Relaxed structures: P63/mmc PdTe(10-10) on F-43m ZnTe(100)

6 cells of PdTe(10-10) on 8 of ZnTe(100), with [1-210] along [01-1]; the film is strained by +3.2% and +0.5% in the plane and −2.6% along its normal. The learned potential PET-MAD placed the film on the substrate, for up to three pairs of terminations. DFT then relaxed up to 6 Å on each side of the interface, with the rest of the substrate held and the rest of the film rigid, and the same atoms of each slab alone.

The interface (48 Pd, 96 Te and 48 Zn atoms), relaxed in r2SCAN+rVV10:
192
Lattice="0 8.606 0 -17.2119 0 0 0 0 46.08" pbc="T T F"
Te -12.903 2.135 6.915
Te -4.298 2.135 6.915
Te -17.206 6.438 6.915
Te -8.601 6.438 6.915
Zn -14.478 2.158 8.842
Zn -11.333 2.161 8.847
Zn -5.872 2.158 8.842
Zn -2.727 2.161 8.847
Zn -15.636 6.464 8.847
Zn -10.175 6.461 8.842
Zn -7.03 6.464 8.847
Zn -1.569 6.461 8.842
Te -15.061 0.009 10.238
Te -10.756 0.004 10.236
Te -6.455 0.009 10.238
Te -2.15 0.004 10.236
Te -15.059 4.307 10.236
Te -10.758 4.312 10.238
Te -6.453 4.307 10.236
Te -2.152 4.312 10.238
Zn -8.606 0.021 11.777
Zn 0 0.021 11.777
Zn -12.909 4.324 11.777
Zn -8.605 4.281 11.774
Zn -4.303 4.324 11.777
Zn 0.001 4.281 11.774
Zn -12.908 8.584 11.774
Zn -4.302 8.584 11.774
Te -12.909 2.151 13.288
Te -8.606 2.151 13.288
Te -4.303 2.151 13.288
Te 0 2.151 13.288
Te -12.909 6.455 13.288
Te -8.606 6.455 13.288
Te -4.303 6.455 13.288
Te 0 6.455 13.288
Zn -15.06 2.151 14.809
Zn -10.758 2.151 14.809
Zn -6.455 2.151 14.809
Zn -2.151 2.151 14.809
Zn -15.06 6.455 14.809
Zn -10.758 6.455 14.809
Zn -6.455 6.455 14.809
Zn -2.151 6.455 14.809
Te -15.06 0 16.331
Te -10.758 0 16.331
Te -6.455 0 16.331
Te -2.151 0 16.331
Te -15.06 4.303 16.331
Te -10.758 4.303 16.331
Te -6.455 4.303 16.331
Te -2.151 4.303 16.331
Zn -12.909 0 17.852
Zn -8.606 0 17.852
Zn -4.303 0 17.852
Zn 0 0 17.852
Zn -12.909 4.303 17.852
Zn -8.606 4.303 17.852
Zn -4.303 4.303 17.852
Zn 0 4.303 17.852
Te -12.909 2.151 19.373
Te -8.606 2.151 19.373
Te -4.303 2.151 19.373
Te 0 2.151 19.373
Te -12.909 6.455 19.373
Te -8.606 6.455 19.373
Te -4.303 6.455 19.373
Te 0 6.455 19.373
Zn -10.768 2.152 20.835
Zn -15.05 6.455 20.835
Zn -15.063 2.149 20.945
Zn -6.468 2.147 20.894
Zn -2.148 2.147 20.871
Zn -2.139 6.45 20.895
Zn -10.755 6.451 20.945
Zn -6.458 6.451 20.871
Te -2.136 0.011 22.392
Te -10.72 0.084 22.435
Te -10.707 4.217 22.439
Te -6.471 4.314 22.392
Te -2.126 4.283 22.391
Te -15.099 4.387 22.436
Te -15.111 8.52 22.439
Te -6.483 8.587 22.391
Zn -12.903 4.3 23.872
Zn -4.297 4.296 23.901
Zn -12.915 8.604 23.872
Zn -4.312 8.6 23.9
Zn -0.108 0.197 24.075
Zn -0.085 4.116 24.067
Zn -8.498 4.502 24.076
Zn -8.523 8.418 24.068
Te -15.985 2.148 25.261
Te -4.255 2.144 25.338
Te -4.353 6.447 25.338
Te -9.839 6.451 25.26
Te -12.912 0 26.464
Te -7.411 0.17 26.507
Te -7.385 4.143 26.525
Te -12.913 4.301 26.464
Te -1.199 4.473 26.506
Te -1.223 8.444 26.524
Pd -5.769 2.139 27.545
Pd -14.405 2.151 27.548
Pd -2.841 6.442 27.546
Pd -11.42 6.454 27.547
Pd -0.046 2.16 27.579
Pd -8.568 6.465 27.58
Pd -2.833 2.11 27.656
Pd -11.562 2.153 27.674
Pd -8.751 2.159 27.713
Pd -5.779 6.414 27.654
Pd -17.071 6.46 27.713
Pd -14.261 6.455 27.677
Te -4.287 4.273 28.735
Te -4.323 8.576 28.734
Te -10.094 0.054 28.753
Te -10.094 4.252 28.755
Te -15.729 4.356 28.754
Te -15.729 8.554 28.756
Te -1.415 2.139 29.946
Te -7.196 6.442 29.945
Te -13.023 2.147 29.999
Te -7.072 2.14 29.99
Te -12.799 6.45 29.999
Te -1.539 6.443 29.99
Pd -11.474 0.043 31.131
Pd -8.599 0.011 31.094
Pd -11.473 4.243 31.132
Pd -14.348 4.346 31.129
Pd -8.596 4.276 31.092
Pd -5.732 4.288 31.114
Pd -2.871 4.292 31.12
Pd -0.011 4.313 31.095
Pd -14.349 8.546 31.131
Pd -5.739 8.594 31.12
Pd -2.879 8.591 31.114
Pd -0.015 8.579 31.093
Te -15.78 2.141 32.266
Te -10.043 2.141 32.266
Te -4.306 2.141 32.266
Te -15.78 6.444 32.266
Te -10.043 6.444 32.266
Te -4.306 6.444 32.266
Te -12.911 4.292 33.484
Te -7.174 4.292 33.484
Te -1.437 4.292 33.484
Te -12.911 8.595 33.484
Te -7.174 8.595 33.484
Te -1.437 8.595 33.484
Pd -14.341 2.14 34.632
Pd -11.494 2.14 34.628
Pd -8.604 2.14 34.632
Pd -5.757 2.14 34.628
Pd -2.867 2.14 34.632
Pd -0.02 2.14 34.628
Pd -14.341 6.443 34.632
Pd -11.494 6.443 34.628
Pd -8.604 6.443 34.632
Pd -5.757 6.443 34.628
Pd -2.867 6.443 34.632
Pd -0.02 6.443 34.628
Te -15.788 4.291 35.694
Te -10.051 4.291 35.694
Te -4.314 4.291 35.694
Te -15.788 8.594 35.694
Te -10.051 8.594 35.694
Te -4.314 8.594 35.694
Te -12.917 2.142 37.093
Te -7.18 2.142 37.093
Te -1.443 2.142 37.093
Te -12.917 6.445 37.093
Te -7.18 6.445 37.093
Te -1.443 6.445 37.093
Pd -17.202 4.289 38.039
Pd -14.371 4.297 38.037
Pd -11.465 4.289 38.039
Pd -8.634 4.297 38.037
Pd -5.728 4.289 38.039
Pd -2.896 4.297 38.037
Pd -17.202 8.592 38.039
Pd -14.371 8.6 38.037
Pd -11.465 8.592 38.039
Pd -8.634 8.6 38.037
Pd -5.728 8.592 38.039
Pd -2.896 8.6 38.037
Te -15.783 2.143 39.179
Te -10.045 2.143 39.179
Te -4.308 2.143 39.179
Te -15.783 6.446 39.179
Te -10.045 6.446 39.179
Te -4.308 6.446 39.179

The strained slab of P63/mmc PdTe(10-10) alone (48 Pd and 48 Te atoms), relaxed in r2SCAN+rVV10:
96
Lattice="0 8.606 0 -17.2119 0 0 0 0 25.92" pbc="T T F"
Te -12.907 4.295 6.689
Te -7.17 4.295 6.689
Te -1.432 4.295 6.689
Te -12.907 8.598 6.689
Te -7.17 8.598 6.689
Te -1.432 8.598 6.689
Pd -14.323 2.142 7.8
Pd -11.49 2.144 7.799
Pd -8.586 2.142 7.8
Pd -5.753 2.144 7.799
Pd -2.849 2.142 7.8
Pd -0.015 2.144 7.799
Pd -14.323 6.445 7.8
Pd -11.49 6.447 7.799
Pd -8.586 6.445 7.8
Pd -5.753 6.447 7.799
Pd -2.849 6.445 7.8
Pd -0.015 6.447 7.799
Te -15.776 4.294 8.743
Te -10.038 4.294 8.743
Te -4.301 4.294 8.743
Te -15.776 8.597 8.743
Te -10.038 8.597 8.743
Te -4.301 8.597 8.743
Te -12.906 2.143 10.151
Te -7.169 2.143 10.151
Te -1.432 2.143 10.151
Te -12.906 6.446 10.151
Te -7.169 6.446 10.151
Te -1.432 6.446 10.151
Pd -17.204 4.293 11.181
Pd -14.347 4.294 11.18
Pd -11.467 4.293 11.181
Pd -8.609 4.294 11.18
Pd -5.73 4.293 11.181
Pd -2.872 4.294 11.18
Pd -17.204 8.596 11.181
Pd -14.347 8.597 11.18
Pd -11.467 8.596 11.181
Pd -8.609 8.597 11.18
Pd -5.73 8.596 11.181
Pd -2.872 8.597 11.18
Te -15.774 2.142 12.351
Te -10.037 2.142 12.351
Te -4.3 2.142 12.351
Te -15.774 6.445 12.351
Te -10.037 6.445 12.351
Te -4.3 6.445 12.351
Te -12.905 4.293 13.569
Te -7.168 4.293 13.569
Te -1.431 4.293 13.569
Te -12.905 8.596 13.569
Te -7.168 8.596 13.569
Te -1.431 8.596 13.569
Pd -14.335 2.141 14.717
Pd -11.488 2.141 14.713
Pd -8.598 2.141 14.717
Pd -5.751 2.141 14.713
Pd -2.861 2.141 14.717
Pd -0.013 2.141 14.713
Pd -14.335 6.444 14.717
Pd -11.488 6.444 14.713
Pd -8.598 6.444 14.717
Pd -5.751 6.444 14.713
Pd -2.861 6.444 14.717
Pd -0.013 6.444 14.713
Te -15.782 4.292 15.779
Te -10.045 4.292 15.779
Te -4.308 4.292 15.779
Te -15.782 8.595 15.779
Te -10.045 8.595 15.779
Te -4.308 8.595 15.779
Te -12.911 2.144 17.178
Te -7.174 2.144 17.178
Te -1.437 2.144 17.178
Te -12.911 6.447 17.178
Te -7.174 6.447 17.178
Te -1.437 6.447 17.178
Pd -17.196 4.291 18.123
Pd -14.365 4.298 18.121
Pd -11.459 4.291 18.123
Pd -8.627 4.298 18.121
Pd -5.721 4.291 18.123
Pd -2.89 4.298 18.121
Pd -17.196 8.594 18.123
Pd -14.365 8.601 18.121
Pd -11.459 8.594 18.123
Pd -8.627 8.601 18.121
Pd -5.721 8.594 18.123
Pd -2.89 8.601 18.121
Te -15.776 2.144 19.263
Te -10.039 2.144 19.263
Te -4.302 2.144 19.263
Te -15.776 6.447 19.263
Te -10.039 6.447 19.263
Te -4.302 6.447 19.263

The interface (48 Pd, 96 Te and 48 Zn atoms), relaxed in r2SCAN+rVV10:
192
Lattice="0 8.606 0 -17.2119 0 0 0 0 44.8" pbc="T T F"
Zn -8.609 0.005 7.17
Zn -0.003 0.005 7.17
Te -12.905 1.874 7.214
Te -4.299 1.874 7.214
Te -8.604 2.439 7.218
Te 0.002 2.439 7.218
Zn -12.912 4.308 7.17
Zn -4.306 4.308 7.17
Te -17.208 6.177 7.214
Te -8.602 6.177 7.214
Te -12.907 6.742 7.218
Te -4.301 6.742 7.218
Zn -15.056 2.152 8.807
Zn -10.755 2.154 8.809
Zn -6.45 2.152 8.807
Zn -2.15 2.154 8.809
Zn -15.059 6.457 8.809
Zn -10.754 6.455 8.807
Zn -6.452 6.457 8.809
Zn -2.147 6.455 8.807
Te -15.074 0.002 10.345
Te -10.744 0 10.345
Te -6.468 0.002 10.345
Te -2.138 0 10.345
Te -15.047 4.303 10.345
Te -10.771 4.304 10.345
Te -6.441 4.303 10.345
Te -2.165 4.304 10.345
Zn -12.909 0 11.87
Zn -8.606 0 11.87
Zn -4.303 0 11.87
Zn 0 0 11.87
Zn -12.909 4.303 11.87
Zn -8.606 4.303 11.87
Zn -4.303 4.303 11.87
Zn 0 4.303 11.87
Te -12.909 2.151 13.391
Te -8.606 2.151 13.391
Te -4.303 2.151 13.391
Te 0 2.151 13.391
Te -12.909 6.455 13.391
Te -8.606 6.455 13.391
Te -4.303 6.455 13.391
Te 0 6.455 13.391
Zn -15.06 2.151 14.912
Zn -10.758 2.151 14.912
Zn -6.455 2.151 14.912
Zn -2.151 2.151 14.912
Zn -15.06 6.455 14.912
Zn -10.758 6.455 14.912
Zn -6.455 6.455 14.912
Zn -2.151 6.455 14.912
Te -15.06 0 16.434
Te -10.758 0 16.434
Te -6.455 0 16.434
Te -2.151 0 16.434
Te -15.06 4.303 16.434
Te -10.758 4.303 16.434
Te -6.455 4.303 16.434
Te -2.151 4.303 16.434
Zn -12.909 0 17.955
Zn -8.606 0 17.955
Zn -4.303 0 17.955
Zn 0 0 17.955
Zn -12.909 4.303 17.955
Zn -8.606 4.303 17.955
Zn -4.303 4.303 17.955
Zn 0 4.303 17.955
Te -4.306 2.145 19.403
Te -4.306 6.46 19.403
Te -12.913 2.141 19.526
Te -17.193 2.159 19.472
Te -8.63 2.159 19.473
Te -17.191 6.446 19.472
Te -8.63 6.446 19.472
Te -12.913 6.463 19.527
Zn -6.437 2.163 20.92
Zn -2.175 2.161 20.918
Zn -6.438 6.437 20.92
Zn -2.173 6.438 20.915
Zn -15.081 2.136 21.075
Zn -10.744 2.136 21.073
Zn -15.081 6.463 21.077
Zn -10.743 6.463 21.072
Te -6.175 4.301 22.425
Te -2.442 4.301 22.417
Te -6.502 8.604 22.424
Te -2.111 8.602 22.421
Te -14.928 4.299 22.643
Te -10.906 4.3 22.637
Te -15.379 8.603 22.634
Te -10.444 8.603 22.628
Zn -12.91 8.601 23.156
Zn -8.521 4.287 23.476
Zn -0.102 4.288 23.481
Zn -4.306 8.593 23.823
Te -12.919 2.135 25.067
Te -7.352 2.155 25.084
Te -1.284 2.155 25.085
Te -7.35 6.441 25.084
Te -1.287 6.439 25.086
Te -12.919 6.463 25.068
Pd -14.359 4.299 26.032
Pd -11.487 4.297 26.039
Pd -5.707 8.586 26.047
Pd -17.181 4.299 26.15
Pd -8.665 4.3 26.147
Pd -14.354 8.602 26.083
Pd -11.494 8.601 26.09
Pd -2.927 8.588 26.054
Pd -5.8 4.289 26.157
Pd -2.836 4.29 26.16
Pd -8.611 8.602 26.204
Pd -0.026 8.601 26.21
Te -15.767 2.134 27.14
Te -10.079 2.134 27.141
Te -4.319 2.18 27.117
Te -4.319 6.396 27.119
Te -15.767 6.462 27.14
Te -10.079 6.462 27.14
Te -12.925 4.296 28.46
Te -7.19 4.294 28.519
Te -1.445 4.294 28.52
Te -12.926 8.599 28.49
Te -7.118 8.598 28.498
Te -1.518 8.598 28.501
Pd -2.889 2.167 29.55
Pd -14.364 2.144 29.566
Pd -11.486 2.142 29.567
Pd -8.624 2.113 29.555
Pd -0.013 2.111 29.555
Pd -5.748 2.166 29.55
Pd -14.363 6.448 29.566
Pd -11.486 6.446 29.567
Pd -5.748 6.42 29.551
Pd -2.889 6.42 29.551
Pd -8.624 6.477 29.554
Pd -0.013 6.475 29.555
Te -15.793 4.294 30.725
Te -10.056 4.294 30.725
Te -4.318 4.294 30.725
Te -15.793 8.597 30.725
Te -10.056 8.597 30.725
Te -4.318 8.597 30.725
Te -12.924 2.142 31.942
Te -7.187 2.142 31.942
Te -1.449 2.142 31.942
Te -12.924 6.444 31.942
Te -7.187 6.444 31.942
Te -1.449 6.444 31.942
Pd -14.354 4.293 33.09
Pd -11.507 4.293 33.087
Pd -8.617 4.293 33.09
Pd -5.769 4.293 33.087
Pd -2.879 4.293 33.09
Pd -0.032 4.293 33.087
Pd -14.354 8.596 33.09
Pd -11.507 8.596 33.087
Pd -8.617 8.596 33.09
Pd -5.769 8.596 33.087
Pd -2.879 8.596 33.09
Pd -0.032 8.596 33.087
Te -15.801 2.141 34.153
Te -10.064 2.141 34.153
Te -4.326 2.141 34.153
Te -15.801 6.444 34.153
Te -10.064 6.444 34.153
Te -4.326 6.444 34.153
Te -12.93 4.295 35.552
Te -7.193 4.295 35.552
Te -1.455 4.295 35.552
Te -12.93 8.598 35.552
Te -7.193 8.598 35.552
Te -1.455 8.598 35.552
Pd -14.384 2.147 36.495
Pd -11.478 2.139 36.497
Pd -8.646 2.147 36.495
Pd -5.74 2.139 36.497
Pd -2.909 2.147 36.495
Pd -0.003 2.139 36.497
Pd -11.478 6.442 36.497
Pd -5.74 6.442 36.497
Pd -0.003 6.442 36.497
Pd -14.384 6.45 36.495
Pd -8.646 6.45 36.495
Pd -2.909 6.45 36.495
Te -15.795 4.296 37.637
Te -10.058 4.296 37.637
Te -4.321 4.296 37.637
Te -15.795 8.599 37.637
Te -10.058 8.599 37.637
Te -4.321 8.599 37.637
